Relaxed surfaces of C21Sc17Ta4Ti4 (P-1)

Miller indices refer to the conventional cell with roughly a = 5.6 Å, b = 5.6 Å, c = 19.8 Å, alpha = 81.8°, beta = 84.5°, gamma = 99.6°. A slab's termination, or an adsorbate's site, needn't be the most stable one. Unless it was free, the lattice is the bulk crystal's, which may come from another functional.

A (100) slab (42 C, 34 Sc, 8 Ta and 8 Ti atoms, net moment 4.4 μB), relaxed in r2SCAN with the first 36 atoms held:
92
Lattice="5.6462 0 0 -2.4323 19.6198 0 0 0 25.8173" pbc="T T F"
C 1.193 8.764 10.875
C 0.083 5.575 11.096
Sc 1.236 13.876 11.108
Ti 2.015 16.932 11.07
C 4.852 2.704 11.332
Sc 0.246 10.793 11.428
C 1.287 18.881 11.524
Sc -0.745 7.71 11.748
Ti 4.123 4.654 11.786
C 0.409 16.011 11.76
C -0.701 12.822 11.982
Sc 2.897 1.342 12.07
C 3.898 9.633 12.31
C 2.966 6.657 12.437
Sc -1.446 14.93 12.501
Ta -0.51 17.957 12.558
Ta 2.054 8.622 12.734
C 1.039 0.251 12.85
Sc 3.077 11.618 12.775
C 3.261 16.904 12.967
Sc 1.1 5.65 13.211
Sc -0.029 2.316 13.432
C 1.138 10.594 13.537
Sc 2.28 18.887 13.527
C 0.254 7.708 13.757
Sc 1.305 15.825 13.905
C 4.886 4.462 13.96
Ti 0.048 12.621 14.127
C 3.832 1.311 14.187
Ti -0.464 9.62 14.247
C 0.344 17.78 14.413
Sc 3.926 6.416 14.468
C -0.67 14.533 14.617
Sc 2.951 3.355 14.847
C 4.093 11.647 14.837
Sc 2.046 0.306 14.942
Sc 1.728 5.12 7.777
Sc 0.867 1.732 7.994
Sc 3.113 18.203 8.069
C 1.774 10.167 8.227
Sc 1.939 14.81 8.212
C 0.809 6.957 8.405
C 0.183 3.752 8.501
C 4.85 0.508 8.624
Ti 1.001 11.874 8.784
Ti 0.466 8.98 8.877
C 1.61 16.892 8.919
Sc 4.791 5.719 9.02
C 0.22 13.864 9.007
Sc 3.852 2.701 9.295
C 3.031 16.347 9.279
C -0.661 11.01 9.431
Sc 0.615 19.198 9.433
Sc -0.47 15.95 9.586
C 2.855 4.71 9.711
C 1.925 1.649 9.907
Sc 3.068 9.988 9.991
Ta -1.518 12.901 10.088
C 3.126 15.056 10.114
Ta 0.997 3.615 10.373
Sc 1.891 6.659 10.36
C 2.242 11.983 10.546
Sc 0.058 0.609 10.8
Sc -1.562 16.688 15.151
C 1.965 5.334 15.417
Ta 3.167 13.641 15.545
Sc 2.173 10.608 15.561
C 0.996 2.365 15.664
Ta 0.029 4.283 15.841
Sc 1.023 7.267 15.889
C 2.226 15.641 16.026
C 3.159 18.667 16.049
Sc 4.757 1.182 16.242
C 1.309 12.57 16.216
Ti 1.287 17.642 16.304
C 4.784 6.197 16.53
C 0.371 9.398 16.515
Sc 0.314 14.557 16.617
C 3.869 3.359 16.914
Sc -0.631 11.431 16.904
C 2.814 0 17.095
Ti 3.126 5.38 17.137
Sc 4.185 8.256 17.292
C -0.474 16.697 17.296
Sc 2.164 2.112 17.505
C 3.946 13.539 17.47
Ta -1.204 18.536 17.602
C 3.101 10.257 17.696
C 2.261 7.353 17.827
Sc 3.365 15.569 17.919
Sc 2.323 12.247 18.145
Ta 1.52 9.159 18.172

A (10-1) slab (42 C, 34 Sc, 8 Ta and 8 Ti atoms, net moment 5.9 μB), relaxed in r2SCAN:
92
Lattice="5.6462 0 0 2.3066 21.0124 0 0 0 26.1936" pbc="T T F"
C 6.505 12.976 7.546
Ti 1.628 11.199 7.594
Sc 5.814 14.974 7.566
C 5.74 10.409 8.435
C 4.017 14.404 8.525
Sc 6.927 20.157 8.462
C 2.007 18.144 8.559
Ta 4.872 12.326 8.734
Ti 2.959 16.32 8.827
C 2.947 11.376 9.199
Sc 3.976 9.384 9.418
Sc 2.063 13.471 9.389
Sc 5.596 4.781 9.536
C 6.874 15.589 9.519
C 5.164 19.645 9.5
Sc 1.796 0.758 9.573
C 0.971 2.899 9.573
Ta 6.002 17.655 9.786
C 7.896 20.979 10.293
Sc 3.173 18.871 10.351
C 2.229 8.37 10.541
Sc 6.761 10.495 10.468
C 4.064 16.806 10.492
Sc 4.762 2.101 10.612
Sc 2.923 6.214 10.601
C 5.766 12.637 10.581
Sc 5.051 14.769 10.581
C 3.866 4.218 10.73
Ta 1.923 3.281 11.272
C 1.007 5.366 11.42
C 2.78 1.334 11.502
Sc 5.862 7.605 11.539
Sc 6.145 20.225 11.502
C 4.84 9.626 11.559
Sc 3.98 11.659 11.635
C 6.838 18.03 11.617
Sc 2.137 16.003 11.697
Ta 3.002 8.751 12.322
Ti 5.042 4.651 12.476
C 3.926 6.761 12.529
Sc 0.932 0.494 12.598
C 5.751 2.624 12.588
C 2.052 10.89 12.591
Ti 6.58 12.977 12.665
C 5.86 14.978 12.686
Sc 4.984 17.122 12.664
Sc 2.062 5.972 13.53
C 1.185 8.116 13.507
Ti 6.112 10.117 13.529
Sc 3.806 1.587 13.595
C 4.993 12.203 13.603
C 6.941 20.469 13.605
C 3.12 16.332 13.665
Ti 7.649 18.443 13.717
Ta 4.043 14.343 13.872
Sc 4.909 7.091 14.497
C 5.854 5.063 14.576
Sc 3.065 11.434 14.559
C 2.205 13.468 14.635
C 1.959 0.748 14.691
Sc 0.9 2.868 14.692
Sc 6.83 15.489 14.655
C 6.039 17.727 14.774
Ta 5.122 19.812 14.921
C 3.18 18.876 15.464
Sc 1.995 8.324 15.612
C 1.28 10.457 15.612
Sc 4.122 16.879 15.593
Sc 7.929 20.992 15.582
C 2.982 6.287 15.702
Sc 5.93 12.598 15.726
C 4.817 14.723 15.653
Sc 3.873 4.223 15.842
C 4.796 2.114 15.9
Ta 1.044 5.438 16.408
Sc 2.943 1.324 16.62
C 6.074 20.195 16.621
C 1.881 3.449 16.693
C 5.818 7.504 16.675
Sc 7.096 18.312 16.657
Sc 4.982 9.622 16.804
Sc 3.07 13.709 16.775
C 4.098 11.718 16.995
Ti 4.086 6.773 17.367
Ta 2.173 10.768 17.46
C 5.039 4.95 17.635
Sc 5.765 2.937 17.732
C 3.029 8.69 17.669
C 6.952 12.685 17.758
Sc 1.232 8.119 18.627
C 6.187 10.117 18.647
Ti 5.417 11.895 18.599

A (10-2) slab (63 C, 51 Sc, 12 Ta and 12 Ti atoms, net moment 5.9 μB), relaxed in r2SCAN with the first 49 atoms held:
138
Lattice="5.6462 0 0 1.3992 23.6612 0 0 0 28.4696" pbc="T T F"
Sc 1.305 19.014 11.87
Sc 5.892 13.407 12.025
Sc 4.833 7.8 12.18
Sc 3.805 2.193 12.426
C 1.193 11.354 12.482
C 5.794 5.834 12.643
Sc 4.13 20.277 12.624
Sc 3.077 14.765 12.832
C 4.626 0.098 12.913
Sc 1.938 9.247 13.005
C 4.976 18.203 13.102
Sc 0.879 3.69 13.176
C 3.898 12.793 13.346
Ti 6.754 21.823 13.421
C 2.877 7.283 13.514
C 1.947 1.592 13.624
Ti 5.695 16.283 13.56
Sc 4.902 10.829 13.746
C 2.265 19.748 13.779
Sc 3.859 5.269 13.943
C 1.138 14.214 13.983
C 5.729 8.637 14.165
Ta 2.054 12.095 14.192
C 4.739 3.153 14.312
Ta 4.229 23.424 14.258
Ta 1.002 6.543 14.367
Ta 3.176 17.872 14.433
C 5.148 21.33 14.46
C 4.093 15.752 14.642
Sc 5.619 1.037 14.682
C 2.966 10.219 14.846
Sc 5.975 19.138 14.879
C 1.885 4.713 15.001
Ti 5.182 13.684 15.065
C 2.354 22.684 15.111
Ti 4.123 8.144 15.204
C 1.332 17.174 15.279
Sc 2.953 2.616 15.449
C 5.901 11.764 15.523
Sc 3.293 20.72 15.62
C 4.852 6.207 15.712
Sc 2.154 15.202 15.793
C 3.684 0.471 15.982
Sc 1.1 9.689 16.001
C 4.038 18.613 16.143
Sc 5.673 4.112 16.199
Sc 6.044 22.166 16.445
Sc 4.985 16.56 16.6
Sc 3.926 10.953 16.755
Sc 0.996 10.056 7.577
Sc 5.621 4.432 7.758
Sc 6.07 22.378 7.891
C 1.988 8.192 8.024
Sc 5.01 16.964 8.112
C 0.974 2.621 8.178
Sc 3.986 11.634 8.39
C 6.809 20.418 8.395
Sc 2.826 6.112 8.525
Sc 1.821 0.526 8.635
C 5.723 14.977 8.59
C 4.874 9.767 8.822
C 3.861 4.202 8.966
Ti 2.116 18.676 9.018
C 4.307 22.087 9.005
Ti 0.988 13.218 9.137
Sc 5.795 7.669 9.208
C 3.219 16.664 9.184
C 2.024 11.097 9.266
Sc 4.769 2.063 9.367
C 0.972 5.453 9.474
C 7.021 23.57 9.519
Ta 2.951 8.934 9.599
Ta 5.154 20.199 9.685
Ta 1.915 3.347 9.774
C 6.041 18.098 9.85
Ta 4.087 14.717 9.876
Sc 2.317 21.507 9.999
C 4.979 12.592 10.086
C 3.857 7.091 10.233
Sc 1.257 15.99 10.213
C 2.792 1.513 10.376
Ti 6.089 10.544 10.515
C 3.207 19.498 10.541
Ti 5.023 4.956 10.65
C 2.17 13.995 10.658
Sc 5.269 23.078 10.856
C 1.166 8.623 10.953
C 5.772 3.021 11.136
Sc 4.215 17.538 11.081
Sc 3.054 12.032 11.251
C 5.984 20.959 11.394
Sc 2.012 6.521 11.456
C 4.927 15.455 11.581
Sc 0.946 0.917 11.654
Sc 2.891 5.385 16.976
C 5.936 14.509 17.045
C 4.889 9.007 17.223
Sc 3.256 23.456 17.206
Sc 2.15 17.922 17.395
C 3.716 3.318 17.465
Sc 1.01 12.428 17.55
C 4.072 21.338 17.665
Sc 5.61 6.888 17.773
C 3.037 15.943 17.933
Ti 4.497 1.307 18.005
C 2.018 10.466 18.077
C 1.045 4.815 18.236
Ti 4.735 19.359 18.156
C 1.366 22.979 18.345
Sc 3.958 13.966 18.422
Sc 2.913 8.458 18.627
C 5.879 17.337 18.554
Ta 1.939 2.969 18.824
C 4.828 11.864 18.77
Ta 1.117 15.251 18.756
Ta 5.721 9.765 18.937
Ta 2.382 21.111 18.997
C 2.887 0.891 19.136
C 3.857 6.413 19.107
Sc 4.722 4.248 19.253
C 3.217 18.688 19.305
C 6.209 20.186 19.295
C 2.003 13.288 19.446
Ti 4.18 16.742 19.452
Sc 5.136 22.185 19.516
C 5.607 2.159 19.648
C 0.921 7.888 19.617
Ti 3.107 11.286 19.605
Sc 2.013 5.779 19.988
Sc 1.014 0.272 20.097
C 5.136 14.972 20.055
C 4.066 9.551 20.228
Sc 1.235 18.464 20.188
C 2.855 3.701 20.429
Sc 5.858 12.992 20.519
C 3.178 21.998 20.546
Sc 4.806 7.592 20.735
Sc 3.854 1.891 20.865

A (101) slab (42 C, 34 Sc, 8 Ta and 8 Ti atoms, net moment 5 μB), relaxed in r2SCAN:
92
Lattice="5.6462 0 0 -1.5249 19.7507 0 0 0 25.1711" pbc="T T F"
Ta 0.105 15.61 7.471
Ti 0.877 9.982 7.679
C 4.14 14.521 7.714
Sc 1.762 4.139 7.773
C 4.922 8.941 7.995
Sc 1.246 18.718 7.975
Sc 2.287 13.165 8.147
C -0.081 3.139 8.243
C -0.512 17.342 8.243
Sc 3.114 7.597 8.388
C 0.267 11.621 8.473
C 1.351 6.059 8.726
Sc 3.111 16.217 8.661
C 2.324 0.82 8.864
Ti 3.94 2.102 8.917
C 1.225 14.886 9.003
C 2.163 9.368 9.211
Ta 4.086 10.487 9.203
Sc 4.922 4.957 9.326
Sc -0.585 13.473 9.482
Sc -1.429 19.16 9.45
C 2.98 3.749 9.695
C 2.328 17.963 9.722
Sc 0.237 7.998 9.818
C 3.162 12.331 9.955
Sc 1.105 2.46 10.105
C 3.929 6.718 10.306
Sc 0.504 16.753 10.288
Sc 1.246 11.115 10.412
Ta 2.072 5.547 10.516
C 4.882 1.256 10.6
C -0.72 9.837 10.947
Sc 2.93 -0.001 10.976
Ti 2.074 14.067 11.218
C 0.27 4.436 11.27
Sc 3.078 8.447 11.379
C -0.56 18.558 11.419
C 0.423 12.99 11.58
Sc 3.938 3.025 11.676
C 1.149 7.279 11.815
Sc 3.235 17.287 11.859
Sc 4.203 11.741 12.003
Ti -0.447 6.134 12.247
C 1.298 15.83 12.16
Ta 0.08 0.531 12.337
C 1.983 1.669 12.252
Ta -0.495 14.66 12.834
Ti 0.031 9.056 12.924
C 3.248 13.522 12.919
C 2.407 19.111 13.011
Sc 1.028 3.449 13.168
Sc 0.471 17.654 13.312
C 4.081 7.912 13.356
Sc 1.293 12.166 13.495
C 4.808 2.201 13.592
Sc 2.153 6.744 13.792
C 4.265 16.384 13.752
C -0.686 10.755 13.901
Ti 3.156 1.123 13.953
C 0.304 5.354 14.225
Sc 2.301 15.191 14.195
C 0.349 13.935 14.571
Ta 3.159 9.644 14.655
Sc 3.984 4.076 14.759
C 1.302 8.473 14.865
Sc 3.202 18.188 14.883
Sc 4.125 12.731 15.066
C 2.069 2.86 15.216
Sc 4.994 7.193 15.353
C 1.378 16.979 15.449
C 2.251 11.442 15.476
Sc 0.17 1.718 15.689
Sc -0.512 15.782 15.721
Sc 0.309 10.234 15.845
Ta 1.144 4.704 15.968
C 3.068 5.823 15.961
C 4.006 0.305 16.168
Ti 1.291 13.088 16.254
C 2.907 14.37 16.307
C 3.88 9.132 16.446
Sc 0.595 18.725 16.51
C 4.964 3.569 16.698
Sc 2.116 7.593 16.783
C -0.334 12.052 16.928
C 4.218 17.6 16.928
Sc 2.944 2.025 17.024
C 0.309 6.249 17.176
Sc 2.46 16.224 17.196
Sc 3.468 11.052 17.398
C 1.09 0.669 17.457
Ti 4.354 5.208 17.492
Ta 3.601 19.331 17.7
